Relaxed structures: P63/mmc Zr(10-11) on P63/mmc NbSe2(0001)

4 cells of Zr(10-11) on 7 of NbSe2(0001), with [11-2-3] along [1-100]; the film is strained by −0.1% and −3.8% in the plane and +1.9% along its normal. The learned potential PET-MAD placed the film on the substrate, for up to three pairs of terminations. DFT then relaxed up to 6 Å on each side of the interface, with the rest of the substrate held and the rest of the film rigid, and the same atoms of each slab alone.

The interface (Nb14Se28Zr40), relaxed in r2SCAN+rVV10:
82
Lattice="0 6.0043 0 -12.1331 -3.0021 0 0 0 35.84" pbc="T T F"
Se -8.675 -1 7.022
Se -5.209 -1 7.022
Se -10.409 2.002 7.022
Se -6.942 2.002 7.022
Se -3.475 2.002 7.022
Se -0.009 2.002 7.022
Se -1.742 5.004 7.022
Nb -10.405 0.002 8.69
Nb -6.939 0.002 8.69
Nb -3.472 0.002 8.69
Nb -0.006 0.002 8.69
Nb -8.672 3.004 8.69
Nb -5.206 3.004 8.69
Nb -1.739 3.004 8.69
Se -8.672 -0.996 10.339
Se -5.206 -0.995 10.339
Se -10.406 2.007 10.339
Se -6.939 2.007 10.339
Se -3.472 2.007 10.339
Se -0.006 2.007 10.339
Se -1.739 5.009 10.339
Se -8.676 0.966 13.327
Se -5.184 1.038 13.33
Se -6.923 4.003 13.309
Se -10.392 -2.043 13.357
Se -12.118 0.995 13.392
Se -1.718 1.059 13.419
Se -3.44 4.069 13.373
Nb -10.37 -0.06 15.011
Nb -6.915 0.004 14.957
Nb -3.489 0.074 15.031
Nb -12.123 2.995 15.042
Nb -8.618 2.959 14.974
Nb -5.192 3.043 14.975
Nb -1.741 3.073 15.066
Se -10.318 -2.117 16.715
Se -8.628 0.905 16.717
Se -12.043 0.986 16.75
Se -5.265 1.072 16.724
Se -6.908 4.021 16.689
Se -3.541 4.119 16.743
Se -1.734 1.071 16.753
Zr -8.384 2.794 18.616
Zr -10.264 -0.302 18.705
Zr -6.949 -0.061 18.696
Zr -5.23 3.109 18.658
Zr -1.763 3.711 18.689
Zr -3.798 0.124 18.754
Zr -11.213 2.471 18.948
Zr -1.144 0.947 19.394
Zr -8.347 -1.74 21.248
Zr -9.133 1.161 21.183
Zr -6.146 1.759 21.226
Zr -3.136 2.421 21.172
Zr -0.015 3.418 21.225
Zr -5.282 -1.21 21.43
Zr -2.312 5.429 21.616
Zr -11.289 -2.559 21.702
Zr -10.342 -0.595 23.695
Zr -7.309 0.156 23.695
Zr -4.276 0.906 23.695
Zr -1.242 1.657 23.695
Zr -9.517 2.428 24.036
Zr -6.484 3.178 24.036
Zr -3.451 3.929 24.036
Zr -0.417 4.679 24.036
Zr -11.524 -2.259 26.192
Zr -8.491 -1.508 26.192
Zr -5.457 -0.758 26.192
Zr -2.424 -0.007 26.192
Zr -10.66 0.781 26.599
Zr -7.627 1.531 26.599
Zr -4.594 2.282 26.599
Zr -1.561 3.032 26.599
Zr -9.678 2.926 28.625
Zr -6.645 3.677 28.625
Zr -3.611 4.427 28.625
Zr -0.578 5.178 28.625
Zr -11.822 -0.857 28.893
Zr -8.789 -0.106 28.893
Zr -5.756 0.644 28.893
Zr -2.722 1.395 28.893

The strained slab of P63/mmc Zr(10-11) alone (Zr40), relaxed in r2SCAN+rVV10:
40
Lattice="0 6.0043 0 -12.1331 -3.0021 0 0 0 24" pbc="T T F"
Zr -10.963 1.941 6.94
Zr -7.93 2.692 6.939
Zr -4.897 3.44 6.939
Zr -1.863 4.191 6.938
Zr -10.091 -1.072 7.261
Zr -7.058 -0.322 7.259
Zr -4.024 0.427 7.261
Zr -0.992 1.178 7.261
Zr -9.124 1.106 9.297
Zr -6.091 1.856 9.297
Zr -3.058 2.607 9.297
Zr -0.024 3.358 9.297
Zr -11.305 -2.618 9.659
Zr -8.272 -1.867 9.658
Zr -5.239 -1.117 9.658
Zr -2.205 -0.367 9.659
Zr -10.275 -0.559 11.834
Zr -7.242 0.192 11.834
Zr -4.208 0.942 11.834
Zr -1.175 1.693 11.834
Zr -9.45 2.464 12.175
Zr -6.417 3.214 12.175
Zr -3.384 3.965 12.175
Zr -0.35 4.715 12.175
Zr -11.457 -2.223 14.332
Zr -8.423 -1.472 14.332
Zr -5.39 -0.722 14.332
Zr -2.357 0.029 14.332
Zr -10.593 0.817 14.739
Zr -7.56 1.567 14.739
Zr -4.527 2.318 14.739
Zr -1.493 3.068 14.739
Zr -9.611 2.962 16.764
Zr -6.578 3.713 16.764
Zr -3.544 4.463 16.764
Zr -0.511 5.214 16.764
Zr -11.755 -0.821 17.033
Zr -8.722 -0.071 17.033
Zr -5.689 0.68 17.033
Zr -2.655 1.431 17.033
